Relaxed structures from a DFT study of Al(CH2CHCH2) adsorbed on Al/Rh-terminated RhAl(110)

They can include metastable forms and reference structures, such as a clean host or a free molecule. Learned potentials proposed many of the starting structures, and made any amorphous part.

A slab (Al33C3H5Rh32), relaxed in rev-vdW-DF2 with the first 32 atoms held:
73
Lattice="10.3569 0 0 -3.4523 9.7646 0 0 0 25" pbc="T T F"
Rh 0.863 1.221 6
Al 3.452 1.221 6
Rh 6.042 1.221 6
Al 8.631 1.221 6
Al 0 3.662 6
Rh 2.589 3.662 6
Al 5.178 3.662 6
Rh 7.768 3.662 6
Rh -0.863 6.103 6
Al 1.726 6.103 6
Rh 4.315 6.103 6
Al 6.905 6.103 6
Al -1.726 8.544 6
Rh 0.863 8.544 6
Al 3.452 8.544 6
Rh 6.042 8.544 6
Al 0 0 8.114
Rh 2.589 0 8.114
Al 5.178 0 8.114
Rh 7.768 0 8.114
Rh -0.863 2.441 8.114
Al 1.726 2.441 8.114
Rh 4.315 2.441 8.114
Al 6.905 2.441 8.114
Al -1.726 4.882 8.114
Rh 0.863 4.882 8.114
Al 3.452 4.882 8.114
Rh 6.042 4.882 8.114
Rh -2.589 7.324 8.114
Al 0 7.324 8.114
Rh 2.589 7.324 8.114
Al 5.179 7.324 8.114
Rh 0.857 1.224 10.184
Al 3.448 1.223 10.243
Rh 6.052 1.215 10.197
Rh 2.585 3.666 10.184
Al 5.181 3.664 10.242
Rh 7.775 3.656 10.185
Rh -0.855 6.099 10.185
Al 1.719 6.093 10.249
Rh 4.302 6.108 10.192
Al 6.91 6.099 10.245
Al -1.727 8.542 10.242
Rh 0.873 8.536 10.196
Rh 6.032 8.556 10.193
Al 8.637 1.23 10.25
Al 0 3.662 10.257
Al 3.452 8.544 10.264
Rh 4.31 2.464 12.239
Rh 6.054 4.864 12.245
Rh -2.567 7.32 12.245
Rh -0.886 9.762 12.239
Rh 9.49 2.43 12.267
Rh 0.873 4.891 12.267
Rh 2.605 7.342 12.322
Rh 4.302 9.742 12.326
Al 5.124 0.038 12.411
Al 1.725 2.442 12.418
Al -1.723 4.883 12.438
Al 5.238 7.281 12.379
Al 6.907 2.422 12.464
Al 3.46 4.904 12.474
Al 0.019 7.33 12.473
Al 6.888 9.751 12.475
Al 3.466 8.53 14.277
H 3.766 0.989 15.461
H 5.532 1.557 15.606
C 4.809 0.738 15.654
H 0.945 8.48 16.042
C 1.724 9.251 16.011
C 3.112 8.784 16.22
H 3.792 9.563 16.594
H 3.195 7.87 16.818

A slab (Al33C3H5Rh32), relaxed in rev-vdW-DF2 with the first 32 atoms held:
73
Lattice="10.3569 0 0 -3.4523 9.7646 0 0 0 25" pbc="T T F"
Rh 0.863 1.221 6
Al 3.452 1.221 6
Rh 6.042 1.221 6
Al 8.631 1.221 6
Al 0 3.662 6
Rh 2.589 3.662 6
Al 5.178 3.662 6
Rh 7.768 3.662 6
Rh -0.863 6.103 6
Al 1.726 6.103 6
Rh 4.315 6.103 6
Al 6.905 6.103 6
Al -1.726 8.544 6
Rh 0.863 8.544 6
Al 3.452 8.544 6
Rh 6.042 8.544 6
Al 0 0 8.114
Rh 2.589 0 8.114
Al 5.178 0 8.114
Rh 7.768 0 8.114
Rh -0.863 2.441 8.114
Al 1.726 2.441 8.114
Rh 4.315 2.441 8.114
Al 6.905 2.441 8.114
Al -1.726 4.882 8.114
Rh 0.863 4.882 8.114
Al 3.452 4.882 8.114
Rh 6.042 4.882 8.114
Rh -2.589 7.324 8.114
Al 0 7.324 8.114
Rh 2.589 7.324 8.114
Al 5.179 7.324 8.114
Rh 0.856 1.225 10.185
Al 3.447 1.225 10.245
Rh 6.057 1.214 10.194
Rh 2.583 3.667 10.185
Al 5.176 3.659 10.241
Rh 7.774 3.656 10.184
Rh -0.858 6.1 10.184
Al 1.719 6.093 10.248
Rh 4.305 6.109 10.196
Al 6.908 6.099 10.242
Al -1.725 8.547 10.241
Rh 0.872 8.534 10.191
Rh 6.032 8.552 10.196
Al 8.638 1.229 10.251
Al 0 3.662 10.257
Al 3.453 8.544 10.264
Rh 2.568 0.005 12.245
Rh 4.305 2.46 12.245
Rh 6.048 4.857 12.238
Rh -2.566 7.327 12.238
Rh 9.485 2.433 12.267
Rh 0.867 4.894 12.266
Rh 2.6 7.344 12.32
Rh 4.3 9.741 12.328
Al 5.119 0.041 12.381
Al 1.727 2.444 12.439
Al -1.725 4.882 12.417
Al 5.233 7.282 12.41
Al 6.898 2.418 12.475
Al 3.451 4.902 12.47
Al 0.018 7.338 12.474
Al 6.887 9.76 12.465
Al 3.44 8.547 14.276
H 6.431 6.07 15.411
C 5.924 7.013 15.616
H 6.532 7.92 15.573
H 4.079 6.09 16.013
C 4.622 7.042 15.986
C 3.814 8.258 16.213
H 4.396 9.116 16.58
H 2.92 8.098 16.826

A slab (Al33C3H5Rh32), relaxed in rev-vdW-DF2 with the first 32 atoms held:
73
Lattice="10.3569 0 0 -3.4523 9.7646 0 0 0 25" pbc="T T F"
Rh 0.863 1.221 6
Al 3.452 1.221 6
Rh 6.042 1.221 6
Al 8.631 1.221 6
Al 0 3.662 6
Rh 2.589 3.662 6
Al 5.178 3.662 6
Rh 7.768 3.662 6
Rh -0.863 6.103 6
Al 1.726 6.103 6
Rh 4.315 6.103 6
Al 6.905 6.103 6
Al -1.726 8.544 6
Rh 0.863 8.544 6
Al 3.452 8.544 6
Rh 6.042 8.544 6
Al 0 0 8.114
Rh 2.589 0 8.114
Al 5.178 0 8.114
Rh 7.768 0 8.114
Rh -0.863 2.441 8.114
Al 1.726 2.441 8.114
Rh 4.315 2.441 8.114
Al 6.905 2.441 8.114
Al -1.726 4.882 8.114
Rh 0.863 4.882 8.114
Al 3.452 4.882 8.114
Rh 6.042 4.882 8.114
Rh -2.589 7.324 8.114
Al 0 7.324 8.114
Rh 2.589 7.324 8.114
Al 5.179 7.324 8.114
Rh 0.844 1.232 10.204
Al 3.455 1.226 10.248
Rh 6.049 1.215 10.184
Rh 7.768 3.639 10.174
Rh 2.569 3.678 10.194
Al 5.164 3.652 10.242
Rh -0.865 6.116 10.188
Al 1.742 6.123 10.234
Rh 4.312 6.106 10.184
Rh 0.866 8.547 10.182
Rh 6.073 8.526 10.216
Al 8.625 1.207 10.257
Al 0.001 3.653 10.255
Al 6.894 6.108 10.257
Al -1.723 8.548 10.283
Al 3.456 8.55 10.258
Rh 5.996 4.862 12.24
Al 8.546 4.908 12.214
Rh 2.605 0.018 12.256
Rh 7.785 0.005 12.267
Rh 4.319 2.441 12.252
Rh 0.838 4.904 12.295
Rh 2.584 7.321 12.263
Al 0.006 0.047 12.442
Al 5.19 0.017 12.45
Al 1.765 2.442 12.443
Rh -0.868 2.49 12.353
Rh -2.592 7.33 12.391
Al 0.022 7.336 12.41
Al 5.146 7.314 12.401
Al 6.892 2.424 12.487
Al 3.422 4.863 12.487
Al -0.241 3.93 14.218
H 7.244 7.622 14.699
C -2.162 7.081 14.801
H 7.179 5.241 15.066
H -1.292 7.687 15.065
C 8.141 5.755 15.196
C -1.131 4.971 15.761
H -0.321 5.579 16.191
H -1.486 4.207 16.469

A slab (Al33C3H5Rh32), relaxed in rev-vdW-DF2 with the first 32 atoms held:
73
Lattice="10.3569 0 0 -3.4523 9.7646 0 0 0 25" pbc="T T F"
Rh 0.863 1.221 6
Al 3.452 1.221 6
Rh 6.042 1.221 6
Al 8.631 1.221 6
Al 0 3.662 6
Rh 2.589 3.662 6
Al 5.178 3.662 6
Rh 7.768 3.662 6
Rh -0.863 6.103 6
Al 1.726 6.103 6
Rh 4.315 6.103 6
Al 6.905 6.103 6
Al -1.726 8.544 6
Rh 0.863 8.544 6
Al 3.452 8.544 6
Rh 6.042 8.544 6
Al 0 0 8.114
Rh 2.589 0 8.114
Al 5.178 0 8.114
Rh 7.768 0 8.114
Rh -0.863 2.441 8.114
Al 1.726 2.441 8.114
Rh 4.315 2.441 8.114
Al 6.905 2.441 8.114
Al -1.726 4.882 8.114
Rh 0.863 4.882 8.114
Al 3.452 4.882 8.114
Rh 6.042 4.882 8.114
Rh -2.589 7.324 8.114
Al 0 7.324 8.114
Rh 2.589 7.324 8.114
Al 5.179 7.324 8.114
Rh 0.856 1.227 10.185
Al 3.45 1.219 10.241
Rh 6.047 1.216 10.184
Al -0.007 3.652 10.249
Rh 2.578 3.668 10.196
Al 5.182 3.659 10.243
Rh 7.773 3.659 10.184
Rh -0.854 6.092 10.192
Rh 4.306 6.111 10.196
Al 6.906 6.106 10.241
Al -1.731 8.549 10.245
Rh 0.877 8.539 10.193
Rh 6.034 8.549 10.185
Al 8.631 1.221 10.257
Al 1.727 6.103 10.264
Al 3.459 8.553 10.25
Rh 2.578 0.02 12.245
Rh 4.321 2.418 12.238
Rh 6.065 4.885 12.239
Rh 7.746 7.329 12.245
Rh -0.859 2.454 12.267
Rh 0.875 4.904 12.322
Rh 2.572 7.303 12.326
Rh 4.306 9.757 12.267
Al 0 0.003 12.438
Al 6.905 2.441 12.418
Al 3.506 4.844 12.413
Al -0.06 7.366 12.379
Al 1.726 2.462 12.472
Al -1.708 4.897 12.474
Al 5.159 7.319 12.464
Al 1.719 9.744 12.475
Al 1.708 6.112 14.276
H 4.82 3.836 15.45
C 4.251 4.745 15.646
H 4.799 5.69 15.598
H 2.466 3.709 16.038
C 2.948 4.694 16.008
C 2.064 5.86 16.219
H 2.587 6.753 16.59
H 1.173 5.647 16.82

A slab (Al33C3H5Rh32), relaxed in rev-vdW-DF2 with the first 32 atoms held:
73
Lattice="10.3569 0 0 -3.4523 9.7646 0 0 0 25" pbc="T T F"
Rh 0.863 1.221 6
Al 3.452 1.221 6
Rh 6.042 1.221 6
Al 8.631 1.221 6
Al 0 3.662 6
Rh 2.589 3.662 6
Al 5.178 3.662 6
Rh 7.768 3.662 6
Rh -0.863 6.103 6
Al 1.726 6.103 6
Rh 4.315 6.103 6
Al 6.905 6.103 6
Al -1.726 8.544 6
Rh 0.863 8.544 6
Al 3.452 8.544 6
Rh 6.042 8.544 6
Al 0 0 8.114
Rh 2.589 0 8.114
Al 5.178 0 8.114
Rh 7.768 0 8.114
Rh -0.863 2.441 8.114
Al 1.726 2.441 8.114
Rh 4.315 2.441 8.114
Al 6.905 2.441 8.114
Al -1.726 4.882 8.114
Rh 0.863 4.882 8.114
Al 3.452 4.882 8.114
Rh 6.042 4.882 8.114
Rh -2.589 7.324 8.114
Al 0 7.324 8.114
Rh 2.589 7.324 8.114
Al 5.179 7.324 8.114
Rh 0.872 1.21 10.192
Rh 6.032 1.228 10.197
Al 8.632 1.224 10.241
Al -0.005 3.666 10.245
Rh 2.604 3.656 10.194
Rh 7.76 3.667 10.185
Rh -0.87 6.109 10.185
Al 1.724 6.101 10.241
Rh 4.321 6.098 10.184
Al -1.733 8.534 10.249
Al 3.456 8.541 10.243
Rh 6.047 8.541 10.184
Rh 0.852 8.55 10.196
Al 3.453 1.22 10.264
Al 5.186 3.671 10.251
Al 6.905 6.103 10.257
Rh 7.791 0.003 12.238
Rh 9.472 2.447 12.245
Rh 0.852 4.902 12.245
Rh 2.595 7.299 12.238
Rh 2.601 0.021 12.321
Rh 4.299 2.419 12.327
Rh 6.033 4.875 12.267
Rh -2.585 7.336 12.266
Al 1.666 2.483 12.38
Al -1.726 4.885 12.439
Al 5.179 7.323 12.418
Al 1.781 9.725 12.412
Al 0.018 0.014 12.474
Al 6.886 2.437 12.464
Al 3.446 4.861 12.475
Al -0.001 7.343 12.471
Al 3.437 1.227 14.276
H 3.061 8.644 15.423
H 6.533 0.733 15.577
C 2.513 9.564 15.624
H 0.708 8.567 16.026
C 1.212 9.54 15.995
C 3.807 0.96 16.215
H 4.354 1.841 16.583
H 2.918 0.766 16.825
